Relaxed structures from a DFT study of interstitial F at the coincidence interface of RuAl(110) with Si-terminated 3C-SiC(111)

They can include metastable forms and reference structures, such as a clean host or a free molecule. Learned potentials proposed many of the starting structures, and made any amorphous part.

A periodic cell (Al78C80FRu78Si80), relaxed in r2SCAN with the first 66 atoms held:
317
Lattice="-8.9482 8.4365 0 -5.9655 -12.6547 0 -0.5415 -0.1772 22.9711" pbc="T T T"
Si -8.289 -10.577 20.204
Si -5.266 -9.76 20.234
Si -10.53 -8.459 20.198
Si -4.512 -6.818 20.2
Si -12.781 -6.377 20.186
Si -9.772 -5.571 20.23
Si -6.78 -4.674 20.187
Si -14.988 -4.277 20.176
Si -3.815 -3.89 20.176
Si -11.979 -3.455 20.225
Si -9.026 -2.583 20.207
Si -6.049 -1.75 20.206
Si -3.044 -0.958 20.249
Si -11.249 -0.465 20.199
Si -8.294 0.38 20.213
Si -5.274 1.254 20.211
Si -10.504 2.497 20.154
Si -7.533 3.328 20.23
Si -9.776 5.386 20.202
Si -7.515 -7.658 20.253
C -7.003 -9.369 20.807
C -9.242 -7.257 20.842
C -3.278 -5.556 20.793
C -11.516 -5.171 20.834
C -8.513 -4.281 20.769
C -5.529 -3.414 20.829
C -2.553 -2.675 20.818
C -10.742 -2.168 20.755
C -12.961 -0.067 20.777
C -10.011 0.809 20.804
C -7.011 1.589 20.839
C -9.258 3.713 20.79
C -6.299 4.602 20.774
C -8.579 6.693 20.828
C -6.235 -6.356 20.936
C -13.73 -3.068 20.883
C -7.768 -1.312 20.882
C -4.812 -0.457 20.858
C -1.851 0.372 20.894
C -4.04 2.533 20.858
Ru -6.372 -0.106 22.499
Ru -6.388 -4.475 22.636
Ru -15.377 -4.432 22.608
Ru -3.488 -0.151 22.619
Ru -9.481 -8.559 22.699
Ru -6.478 -8.618 22.744
Ru -3.326 -4.41 22.695
Ru -9.369 -4.341 22.678
Ru -9.439 -0.077 22.74
Al -11.008 1.851 22.734
Al -10.937 -6.439 22.801
Ru -12.351 -4.352 22.76
Al -4.968 -2.362 22.795
Al -2.024 -2.256 22.817
Al -10.909 -2.214 22.808
Al -7.884 -2.237 22.832
Al -7.847 1.945 22.787
Ru -6.439 4.141 22.818
Al -7.944 6.161 22.79
Al -7.885 -10.7 22.891
Al -7.975 -6.51 22.857
Al -4.991 -6.472 22.894
Al -13.923 -2.303 22.874
Ru -12.575 -0.149 22.872
Al -4.851 2.02 22.853
Ru -9.382 3.953 22.886
Al -7.372 -4.188 1.822
Al -4.391 -4.208 1.83
Ru -5.883 -2.091 1.831
Al -7.377 0.024 1.849
Al -4.427 0.014 1.839
Ru -5.88 2.122 1.848
Ru -8.903 2.174 1.816
Ru -8.888 6.316 1.829
Ru -5.906 -10.55 1.903
Al -10.323 -8.415 1.901
Al -7.416 -8.414 1.858
Ru -11.861 -6.308 1.89
Ru -8.899 -6.276 1.884
Ru -5.92 -6.306 1.927
Al -13.363 -4.206 1.891
Al -10.401 -4.174 1.901
Ru -11.873 -2.062 1.882
Ru -8.87 -2.091 1.853
Ru -2.937 -2.068 1.857
Al -10.334 0.015 1.899
Al -1.401 -0.003 1.878
Ru -11.869 2.099 1.897
Ru -2.898 2.093 1.899
Al -10.458 4.249 1.946
Al -4.481 -8.425 1.98
Al -7.352 4.242 1.98
Ru -5.895 -4.199 3.949
Ru -5.908 0.011 3.944
Al -7.379 -10.55 4.018
Ru -8.866 -8.431 3.98
Ru -5.929 -8.43 4.015
Al -10.372 -6.315 3.997
Al -7.404 -6.309 4.006
Al -4.411 -6.322 4.03
Ru -14.853 -4.219 3.977
Ru -11.878 -4.207 3.977
Ru -8.875 -4.195 3.956
Ru -2.952 -4.207 3.993
Al -13.364 -2.095 4.017
Al -10.382 -2.087 3.982
Al -7.388 -2.089 3.975
Al -4.407 -2.092 3.99
Al -1.438 -2.102 3.984
Ru -11.867 0.021 4.007
Ru -8.88 0.025 3.963
Ru -2.923 0.003 3.966
Al -10.377 2.126 4
Al -7.416 2.127 3.965
Al -4.412 2.116 3.993
Ru -8.907 4.231 3.986
Ru -5.886 4.225 3.987
Al -7.409 6.331 3.981
Al -10.367 -4.21 6.025
Al -7.397 -4.204 6.045
Al -4.425 -0.004 6.035
Ru -5.898 -10.539 6.137
Al -10.372 -8.436 6.061
Al -7.388 -8.441 6.108
Al -4.424 -8.42 6.11
Ru -11.886 -6.319 6.078
Ru -8.871 -6.321 6.095
Ru -5.916 -6.324 6.136
Al -13.371 -4.206 6.066
Al -4.422 -4.219 6.097
Ru -11.869 -2.085 6.121
Ru -8.903 -2.095 6.08
Ru -5.897 -2.116 6.087
Ru -2.916 -2.118 6.133
Al -10.38 0.015 6.089
Al -7.399 0.001 6.063
Al -1.438 -0.002 6.069
Ru -11.869 2.127 6.141
Ru -8.9 2.116 6.119
Ru -5.93 2.11 6.072
Ru -2.918 2.095 6.091
Al -10.389 4.22 6.093
Al -7.414 4.221 6.051
Ru -8.902 6.332 6.107
Al -10.372 -6.339 8.136
Ru -11.83 -4.211 8.11
Ru -8.907 -4.222 8.126
Al -7.415 -2.113 8.122
Ru -5.881 -0.03 8.139
Al -4.448 2.101 8.104
Ru -5.931 4.224 8.132
Al -7.42 -10.557 8.212
Ru -8.896 -8.449 8.159
Ru -5.948 -4.264 8.188
Ru -14.866 -4.215 8.183
Ru -2.923 -4.233 8.237
Al -4.409 -2.165 8.23
Al -13.317 -2.078 8.243
Al -10.399 -2.067 8.223
Ru -2.974 -0.05 8.162
Ru -8.889 0.018 8.185
Ru -11.88 0.074 8.231
Al -7.382 2.095 8.22
Ru -8.879 4.199 8.182
Al -7.409 6.333 8.207
Ru -5.908 -8.398 8.254
Al -7.434 -6.347 8.273
Al -4.437 -6.317 8.283
Al -1.426 -2.138 8.287
Al -10.362 2.115 8.299
Al -10.426 -8.46 10.107
Al -13.219 -4.2 10.065
Al -4.509 -4.222 10.148
Al -1.58 -0.044 10.113
Al -7.47 -8.491 10.19
Al -7.541 -4.231 10.176
Al -10.337 -4.115 10.186
Al -10.411 0.042 10.227
Al -7.296 0.006 10.182
Al -10.288 4.138 10.19
Al -7.368 4.179 10.173
Ru -5.86 -10.439 10.293
Al -4.409 -8.419 10.271
Ru -11.874 -6.319 10.325
Ru -8.857 -2.075 10.277
Ru -5.997 -2.144 10.255
Al -4.456 -0.149 10.261
Ru -5.75 2.053 10.314
Ru -2.972 2.064 10.323
Ru -9.089 -6.327 10.369
Ru -8.881 6.178 10.433
Ru -11.845 -2.1 10.453
Ru -8.782 2.019 10.521
Ru -11.972 2.201 10.643
Ru -6.093 -6.291 10.819
Ru -2.911 -2.26 10.771
F -14.989 -4.069 11.367
Si -10.389 2.418 12.534
Si -8.308 -10.528 12.608
Si -5.362 -9.74 12.591
Si -4.505 -6.819 12.606
Si -12.769 -6.359 12.559
Si -9.762 -5.502 12.585
Si -3.833 -3.761 12.633
Si -12.005 -3.297 12.629
Si -9.042 -2.532 12.618
Si -6.064 -1.65 12.573
Si -11.314 -0.574 12.645
Si -5.348 1.325 12.615
Si -7.6 3.252 12.615
Si -9.723 5.461 12.59
Si -10.572 -8.476 12.677
Si -7.596 -7.568 12.652
Si -6.782 -4.618 12.672
Si -3.102 -0.79 12.69
Si -8.331 0.487 12.651
C -3.272 -5.498 13.118
Si -15.002 -4.201 13.062
C -6.282 -6.344 13.199
C -11.519 -5.055 13.216
C -2.539 -2.528 13.185
C -7.074 -9.266 13.286
C -9.317 -7.197 13.296
C -8.523 -4.235 13.28
C -5.543 -3.363 13.281
C -7.79 -1.244 13.265
C -4.825 -0.388 13.284
C -13.036 -0.063 13.281
C -10.073 0.75 13.312
C -4.069 2.52 13.342
C -9.3 3.772 13.292
C -6.352 4.592 13.251
C -8.519 6.735 13.31
C -13.748 -2.943 13.382
C -10.734 -2.165 13.408
C -1.841 0.436 13.358
C -7.052 1.651 13.382
Si -3.292 -5.531 15.098
Si -11.518 -5.081 15.137
Si -2.576 -2.546 15.145
Si -7.06 -9.289 15.177
Si -9.294 -7.2 15.185
Si -6.285 -6.363 15.151
Si -8.53 -4.24 15.166
Si -5.551 -3.387 15.161
Si -13.738 -2.949 15.242
Si -10.752 -2.147 15.235
Si -7.791 -1.273 15.162
Si -4.824 -0.417 15.172
Si -13.017 -0.044 15.168
Si -1.856 0.42 15.24
Si -10.037 0.784 15.179
Si -7.048 1.659 15.216
Si -4.067 2.516 15.21
Si -9.292 3.757 15.159
Si -6.317 4.599 15.155
Si -8.526 6.699 15.215
C -5.031 -5.102 15.73
C -11.033 4.189 15.744
C -6.55 -10.981 15.824
C -8.779 -8.88 15.831
C -5.796 -8.047 15.794
C -11.035 -6.778 15.777
C -8.019 -5.943 15.777
C -13.253 -4.673 15.805
C -10.261 -3.852 15.823
C -7.278 -2.978 15.789
C -4.299 -2.124 15.773
C -12.492 -1.712 15.843
C -1.333 -1.3 15.798
C -9.509 -0.883 15.832
C -6.541 -0.032 15.831
C -3.575 0.818 15.844
C -11.773 1.23 15.768
C -8.797 2.068 15.801
C -5.802 2.927 15.823
C -8.043 5.008 15.805
Si -5.039 -5.113 17.648
Si -6.546 -10.99 17.704
Si -8.777 -8.881 17.713
Si -5.789 -8.059 17.699
Si -11.029 -6.788 17.676
Si -8.022 -5.953 17.686
Si -13.251 -4.681 17.689
Si -10.264 -3.849 17.708
Si -7.281 -2.988 17.679
Si -4.305 -2.146 17.679
Si -12.493 -1.724 17.715
Si -1.334 -1.318 17.699
Si -9.514 -0.881 17.698
Si -6.541 -0.031 17.707
Si -3.567 0.81 17.721
Si -11.764 1.218 17.666
Si -8.78 2.06 17.683
Si -5.796 2.927 17.697
Si -11.029 4.174 17.655
Si -8.039 5.001 17.692
C -8.278 -10.588 18.329
C -5.281 -9.76 18.328
C -10.514 -8.468 18.304
C -7.508 -7.628 18.341
C -4.546 -6.792 18.3
C -12.772 -6.375 18.3
C -9.764 -5.547 18.321
C -6.766 -4.692 18.286
C -15.004 -4.26 18.301
C -3.81 -3.844 18.274
C -12.007 -3.433 18.325
C -9.002 -2.578 18.315
C -6.032 -1.729 18.318
C -3.066 -0.894 18.344
C -11.245 -0.46 18.299
C -8.272 0.374 18.324
C -5.289 1.236 18.332
C -10.52 2.481 18.271
C -7.529 3.309 18.321
C -9.777 5.424 18.296

A periodic cell (Al78C80FRu78Si80), relaxed in r2SCAN with the first 66 atoms held:
317
Lattice="-8.9482 8.4365 0 -5.9655 -12.6547 0 -0.5415 -0.1772 22.9711" pbc="T T T"
Si -8.289 -10.577 20.204
Si -5.266 -9.76 20.234
Si -10.53 -8.459 20.198
Si -4.512 -6.818 20.2
Si -12.781 -6.377 20.186
Si -9.772 -5.571 20.23
Si -6.78 -4.674 20.187
Si -14.988 -4.277 20.176
Si -3.815 -3.89 20.176
Si -11.979 -3.455 20.225
Si -9.026 -2.583 20.207
Si -6.049 -1.75 20.206
Si -3.044 -0.958 20.249
Si -11.249 -0.465 20.199
Si -8.294 0.38 20.213
Si -5.274 1.254 20.211
Si -10.504 2.497 20.154
Si -7.533 3.328 20.23
Si -9.776 5.386 20.202
Si -7.515 -7.658 20.253
C -7.003 -9.369 20.807
C -9.242 -7.257 20.842
C -3.278 -5.556 20.793
C -11.516 -5.171 20.834
C -8.513 -4.281 20.769
C -5.529 -3.414 20.829
C -2.553 -2.675 20.818
C -10.742 -2.168 20.755
C -12.961 -0.067 20.777
C -10.011 0.809 20.804
C -7.011 1.589 20.839
C -9.258 3.713 20.79
C -6.299 4.602 20.774
C -8.579 6.693 20.828
C -6.235 -6.356 20.936
C -13.73 -3.068 20.883
C -7.768 -1.312 20.882
C -4.812 -0.457 20.858
C -1.851 0.372 20.894
C -4.04 2.533 20.858
Ru -6.372 -0.106 22.499
Ru -6.388 -4.475 22.636
Ru -15.377 -4.432 22.608
Ru -3.488 -0.151 22.619
Ru -9.481 -8.559 22.699
Ru -6.478 -8.618 22.744
Ru -3.326 -4.41 22.695
Ru -9.369 -4.341 22.678
Ru -9.439 -0.077 22.74
Al -11.008 1.851 22.734
Al -10.937 -6.439 22.801
Ru -12.351 -4.352 22.76
Al -4.968 -2.362 22.795
Al -2.024 -2.256 22.817
Al -10.909 -2.214 22.808
Al -7.884 -2.237 22.832
Al -7.847 1.945 22.787
Ru -6.439 4.141 22.818
Al -7.944 6.161 22.79
Al -7.885 -10.7 22.891
Al -7.975 -6.51 22.857
Al -4.991 -6.472 22.894
Al -13.923 -2.303 22.874
Ru -12.575 -0.149 22.872
Al -4.851 2.02 22.853
Ru -9.382 3.953 22.886
Al -7.372 -4.172 1.822
Al -4.393 -4.192 1.829
Ru -5.883 -2.071 1.828
Al -4.426 0.033 1.839
Ru -5.881 2.143 1.849
Ru -8.901 2.195 1.812
Ru -8.887 6.338 1.828
Ru -5.906 -10.531 1.905
Al -10.326 -8.396 1.897
Al -7.416 -8.397 1.856
Ru -11.862 -6.287 1.891
Ru -8.902 -6.256 1.881
Ru -5.921 -6.291 1.923
Al -13.364 -4.189 1.893
Al -10.408 -4.156 1.901
Ru -8.872 -2.074 1.851
Ru -11.876 -2.046 1.882
Ru -2.936 -2.048 1.856
Al -10.334 0.032 1.895
Al -7.377 0.041 1.852
Al -1.399 0.014 1.879
Ru -11.868 2.117 1.897
Ru -2.897 2.113 1.902
Al -10.455 4.271 1.945
Al -4.481 -8.406 1.978
Al -7.351 4.265 1.98
Ru -5.9 -4.162 3.942
Ru -5.902 0.05 3.945
Al -7.373 -10.512 4.02
Ru -8.871 -8.393 3.974
Ru -5.93 -8.396 4.012
Al -10.381 -6.277 3.999
Al -7.408 -6.271 4
Al -4.416 -6.283 4.02
Ru -14.852 -4.182 3.984
Ru -11.885 -4.173 3.988
Ru -8.89 -4.159 3.951
Ru -2.947 -4.17 3.984
Al -13.365 -2.059 4.025
Al -10.391 -2.052 3.978
Al -7.392 -2.051 3.966
Al -4.41 -2.055 3.983
Al -1.427 -2.067 3.981
Ru -2.916 0.042 3.969
Ru -11.868 0.056 4.002
Ru -8.885 0.062 3.96
Al -10.37 2.163 3.994
Al -7.417 2.161 3.969
Al -4.416 2.153 3.99
Ru -8.903 4.265 3.986
Ru -5.885 4.262 3.986
Al -7.41 6.365 3.982
Al -10.379 -4.161 6.047
Al -7.42 -4.151 6.013
Al -7.409 0.061 6.046
Al -4.409 0.059 6.047
Ru -5.899 -10.489 6.15
Al -10.386 -8.375 6.064
Al -7.386 -8.382 6.098
Al -4.418 -8.375 6.103
Ru -11.896 -6.259 6.091
Ru -8.883 -6.271 6.09
Ru -5.917 -6.269 6.121
Al -13.378 -4.151 6.09
Al -4.416 -4.161 6.071
Ru -5.904 -2.054 6.075
Ru -2.91 -2.052 6.101
Ru -11.87 -2.043 6.131
Ru -8.918 -2.041 6.067
Al -10.385 0.068 6.085
Al -1.429 0.059 6.092
Ru -11.862 2.177 6.115
Ru -8.903 2.182 6.128
Ru -5.931 2.168 6.076
Ru -2.918 2.166 6.082
Al -10.387 4.282 6.087
Al -7.408 4.276 6.052
Ru -8.889 6.384 6.123
Ru -8.894 -8.381 8.145
Al -10.372 -6.267 8.146
Ru -8.896 -4.161 8.131
Ru -5.981 -4.191 8.114
Al -7.45 -2.029 8.089
Ru -5.907 0.065 8.117
Al -4.455 2.182 8.106
Ru -5.946 4.314 8.149
Al -7.414 -10.488 8.219
Ru -5.904 -8.347 8.237
Al -4.415 -6.278 8.214
Ru -14.849 -4.161 8.22
Ru -11.854 -4.154 8.161
Ru -2.924 -4.142 8.215
Al -4.408 -2.059 8.176
Al -10.387 -2.017 8.232
Ru -11.873 0.105 8.222
Ru -8.892 0.095 8.175
Ru -2.94 0.076 8.174
Al -7.391 2.192 8.231
Ru -8.873 4.313 8.2
Al -7.428 -6.296 8.252
Al -13.325 -2.028 8.267
Al -1.419 -2.014 8.258
Al -10.376 2.199 8.295
Al -7.414 6.424 8.276
Al -4.616 -4.304 10.012
Al -10.417 -8.354 10.095
Al -7.449 -8.453 10.175
Al -7.5 -4.175 10.182
Al -13.276 -4.09 10.184
Al -10.312 -4.052 10.19
Ru -6.024 -2.04 10.178
Al -4.506 0.014 10.226
Al -10.38 0.089 10.223
Al -7.326 0.117 10.168
Al -1.49 0.119 10.232
Al -10.281 4.322 10.162
Al -7.381 4.324 10.201
Ru -5.89 -10.496 10.348
Al -4.429 -8.42 10.267
Ru -11.832 -6.249 10.348
Ru -8.829 -2.019 10.3
Ru -2.948 -1.872 10.315
Ru -5.766 2.174 10.335
Ru -3.001 2.183 10.327
Ru -9.044 -6.256 10.352
Ru -11.82 -2.034 10.448
Ru -8.81 2.146 10.513
Ru -11.932 2.153 10.524
Ru -6.082 -6.29 10.829
Ru -8.846 6.536 10.81
F -3.723 -3.642 11.416
Si -10.441 2.396 12.538
Si -8.291 -10.577 12.602
Si -5.349 -9.781 12.585
Si -4.457 -6.827 12.594
Si -12.741 -6.411 12.562
Si -9.742 -5.529 12.569
Si -15.011 -4.227 12.635
Si -11.994 -3.313 12.61
Si -9.038 -2.557 12.626
Si -6.066 -1.684 12.553
Si -3.069 -0.9 12.597
Si -11.314 -0.602 12.631
Si -5.34 1.291 12.616
Si -7.608 3.226 12.609
Si -10.562 -8.535 12.662
Si -7.575 -7.607 12.66
Si -6.769 -4.66 12.698
Si -8.334 0.445 12.659
Si -9.835 5.405 12.718
Si -3.818 -3.827 13.069
C -6.266 -6.382 13.207
C -11.507 -5.083 13.184
C -4.806 -0.436 13.244
C -6.341 4.55 13.248
C -8.527 6.689 13.182
C -7.064 -9.307 13.283
C -9.31 -7.234 13.274
C -3.273 -5.547 13.277
C -8.514 -4.26 13.283
C -5.562 -3.388 13.349
C -13.749 -3.011 13.297
C -7.786 -1.279 13.272
C -13.031 -0.089 13.275
C -1.827 0.374 13.273
C -10.077 0.726 13.302
C -4.057 2.478 13.342
C -9.312 3.726 13.31
C -2.566 -2.558 13.41
C -10.728 -2.192 13.402
C -7.055 1.619 13.369
Si -11.515 -5.109 15.118
Si -4.809 -0.448 15.148
Si -6.314 4.574 15.148
Si -7.054 -9.318 15.171
Si -9.289 -7.227 15.172
Si -6.276 -6.387 15.159
Si -3.286 -5.572 15.197
Si -8.532 -4.264 15.17
Si -5.578 -3.397 15.226
Si -13.758 -3.004 15.171
Si -10.758 -2.173 15.228
Si -7.792 -1.295 15.168
Si -13.018 -0.075 15.162
Si -1.827 0.384 15.166
Si -10.039 0.758 15.178
Si -7.046 1.633 15.211
Si -4.055 2.484 15.205
Si -9.297 3.728 15.183
Si -8.537 6.69 15.151
Si -2.562 -2.558 15.262
C -6.544 -11.013 15.793
C -8.774 -8.903 15.825
C -5.793 -8.07 15.795
C -11.03 -6.802 15.764
C -8.018 -5.967 15.773
C -5.041 -5.12 15.774
C -13.257 -4.708 15.76
C -10.266 -3.877 15.816
C -7.299 -2.996 15.817
C -4.312 -2.139 15.824
C -12.508 -1.756 15.812
C -1.304 -1.304 15.814
C -9.514 -0.907 15.83
C -6.532 -0.055 15.821
C -3.552 0.786 15.815
C -11.77 1.183 15.801
C -8.794 2.039 15.805
C -5.797 2.903 15.815
C -11.022 4.157 15.82
C -8.045 5 15.777
Si -6.542 -11.007 17.682
Si -8.775 -8.896 17.708
Si -5.788 -8.074 17.699
Si -11.026 -6.802 17.669
Si -8.023 -5.968 17.686
Si -5.044 -5.125 17.674
Si -13.254 -4.699 17.667
Si -10.268 -3.865 17.704
Si -7.292 -2.999 17.697
Si -4.312 -2.153 17.705
Si -12.502 -1.748 17.695
Si -1.315 -1.318 17.704
Si -9.517 -0.896 17.697
Si -6.537 -0.044 17.702
Si -3.555 0.793 17.701
Si -11.762 1.191 17.684
Si -8.779 2.044 17.686
Si -5.793 2.913 17.691
Si -11.02 4.155 17.693
Si -8.039 4.996 17.68
C -8.273 -10.601 18.321
C -5.283 -9.775 18.321
C -10.513 -8.48 18.3
C -7.508 -7.64 18.34
C -4.546 -6.807 18.308
C -12.77 -6.386 18.291
C -9.765 -5.56 18.318
C -6.773 -4.703 18.296
C -14.994 -4.265 18.302
C -3.811 -3.854 18.291
C -12.012 -3.451 18.313
C -9.011 -2.591 18.319
C -6.04 -1.738 18.33
C -3.058 -0.903 18.346
C -11.25 -0.487 18.299
C -8.27 0.359 18.323
C -5.281 1.223 18.325
C -10.516 2.458 18.287
C -7.529 3.301 18.313
C -9.77 5.418 18.304
